Relaxed surfaces of Hf21C14GeSb13Tl (R3)

Miller indices refer to the conventional cell with roughly a = 8.8 Å, c = 46.5 Å. A slab's termination, or an adsorbate's site, needn't be the most stable one. Unless it was free, the lattice is the bulk crystal's, which may come from another functional.

A (0001) slab (14 C, 1 Ge, 21 Hf, 13 Sb and 1 Tl atoms), relaxed in RPBE with the first 35 atoms held:
50
Lattice="8.8655 0 0 -4.4328 7.6778 0 0 0 27.8922" pbc="T T F"
Sb 0 0 6.249
Sb 5.705 1.101 6.249
Sb 2.533 2.186 6.249
Sb 5.06 4.391 6.249
Sb -0.636 3.293 6.25
Sb 1.899 5.481 6.25
Sb -1.263 6.582 6.25
Hf 3.8 0.732 8.687
Hf 0.634 1.829 8.684
Hf 6.331 2.925 8.687
Hf 3.167 4.02 8.687
Hf 0 5.119 8.684
Hf -3.166 6.214 8.684
Hf 2.532 7.312 8.684
C 1.901 0.365 9.862
C 7.599 1.464 9.862
C 4.433 2.559 9.868
C 1.266 3.656 9.864
C -1.9 4.754 9.864
C 3.798 5.849 9.862
C 0.634 6.946 9.864
Hf 0 0 11.24
Hf 5.697 1.098 11.255
Hf 2.535 2.195 11.255
Hf -0.633 3.292 11.251
Hf 5.066 4.385 11.255
Hf 1.898 5.483 11.251
Hf -1.265 6.58 11.251
C 3.797 0.733 12.642
C 0.635 1.833 12.624
C 6.332 2.922 12.642
C 3.169 4.023 12.642
C 0 5.119 12.637
C -3.163 6.212 12.624
C 2.528 7.311 12.624
Hf 1.884 0.36 13.803
Hf 7.612 1.451 13.803
Hf 4.433 2.559 13.835
Hf 1.26 3.659 13.819
Hf -1.894 4.757 13.819
Hf 3.803 5.866 13.803
Hf 0.634 6.939 13.819
Ge 0 0 16.193
Sb 5.801 1.014 16.202
Sb 2.41 2.147 16.202
Sb -0.65 3.229 16.242
Sb 5.087 4.517 16.202
Sb 1.961 5.5 16.242
Sb -1.311 6.626 16.242
Tl 4.433 2.559 18.766

A (0001) slab with H added as an adsorbate (14 C, 1 Ge, 1 H, 21 Hf, 13 Sb and 1 Tl atoms), relaxed in RPBE with the first 35 atoms held:
51
Lattice="8.8655 0 0 -4.4328 7.6778 0 0 0 27.8922" pbc="T T F"
Sb 0 0 6.249
Sb 5.705 1.101 6.249
Sb 2.533 2.186 6.249
Sb 5.06 4.391 6.249
Sb -0.636 3.293 6.25
Sb 1.899 5.481 6.25
Sb -1.263 6.582 6.25
Hf 3.8 0.732 8.687
Hf 0.634 1.829 8.684
Hf 6.331 2.925 8.687
Hf 3.167 4.02 8.687
Hf 0 5.119 8.684
Hf -3.166 6.214 8.684
Hf 2.532 7.312 8.684
C 1.901 0.365 9.862
C 7.599 1.464 9.862
C 4.433 2.559 9.868
C 1.266 3.656 9.864
C -1.9 4.754 9.864
C 3.798 5.849 9.862
C 0.634 6.946 9.864
Hf 0 0 11.24
Hf 5.697 1.098 11.255
Hf 2.535 2.195 11.255
Hf -0.633 3.292 11.251
Hf 5.066 4.385 11.255
Hf 1.898 5.483 11.251
Hf -1.265 6.58 11.251
C 3.797 0.733 12.642
C 0.635 1.833 12.624
C 6.332 2.922 12.642
C 3.169 4.023 12.642
C 0 5.119 12.637
C -3.163 6.212 12.624
C 2.528 7.311 12.624
Hf 1.905 0.362 13.808
Hf 7.599 1.468 13.808
Hf 4.433 2.559 13.834
Hf 1.266 3.669 13.817
Hf -1.889 4.747 13.818
Hf 3.795 5.848 13.808
Hf 0.623 6.94 13.817
Ge 0 0.006 15.896
Sb 5.759 1.026 16.191
Sb 2.441 2.175 16.192
Sb -0.622 3.244 16.231
Sb 5.094 4.476 16.191
Sb 1.935 5.518 16.231
Sb -1.311 6.592 16.231
H 8.864 0 17.442
Tl 4.433 2.56 18.775

A (0001) slab with OH added as an adsorbate (14 C, 1 Ge, 1 H, 21 Hf, 1 O, 13 Sb and 1 Tl atoms), relaxed in RPBE with the first 35 atoms held:
52
Lattice="8.8655 0 0 -4.4328 7.6778 0 0 0 27.8922" pbc="T T F"
Sb 0 0 6.249
Sb 5.705 1.101 6.249
Sb 2.533 2.186 6.249
Sb 5.06 4.391 6.249
Sb -0.636 3.293 6.25
Sb 1.899 5.481 6.25
Sb -1.263 6.582 6.25
Hf 3.8 0.732 8.687
Hf 0.634 1.829 8.684
Hf 6.331 2.925 8.687
Hf 3.167 4.02 8.687
Hf 0 5.119 8.684
Hf -3.166 6.214 8.684
Hf 2.532 7.312 8.684
C 1.901 0.365 9.862
C 7.599 1.464 9.862
C 4.433 2.559 9.868
C 1.266 3.656 9.864
C -1.9 4.754 9.864
C 3.798 5.849 9.862
C 0.634 6.946 9.864
Hf 0 0 11.24
Hf 5.697 1.098 11.255
Hf 2.535 2.195 11.255
Hf -0.633 3.292 11.251
Hf 5.066 4.385 11.255
Hf 1.898 5.483 11.251
Hf -1.265 6.58 11.251
C 3.797 0.733 12.642
C 0.635 1.833 12.624
C 6.332 2.922 12.642
C 3.169 4.023 12.642
C 0 5.119 12.637
C -3.163 6.212 12.624
C 2.528 7.311 12.624
Hf 1.906 0.363 13.809
Hf 7.596 1.472 13.809
Hf 4.432 2.561 13.835
Hf 1.267 3.669 13.816
Hf -1.888 4.75 13.817
Hf 3.793 5.84 13.814
Hf 0.625 6.941 13.815
Ge 4.383 7.63 15.905
Sb 5.742 1.031 16.191
Sb 2.44 2.172 16.187
Sb -0.62 3.263 16.222
Sb 5.122 4.461 16.195
Sb 1.93 5.506 16.231
Sb -1.307 6.61 16.232
O 4.4 7.593 17.745
H 0.031 0.839 18.051
Tl 4.42 2.573 18.787
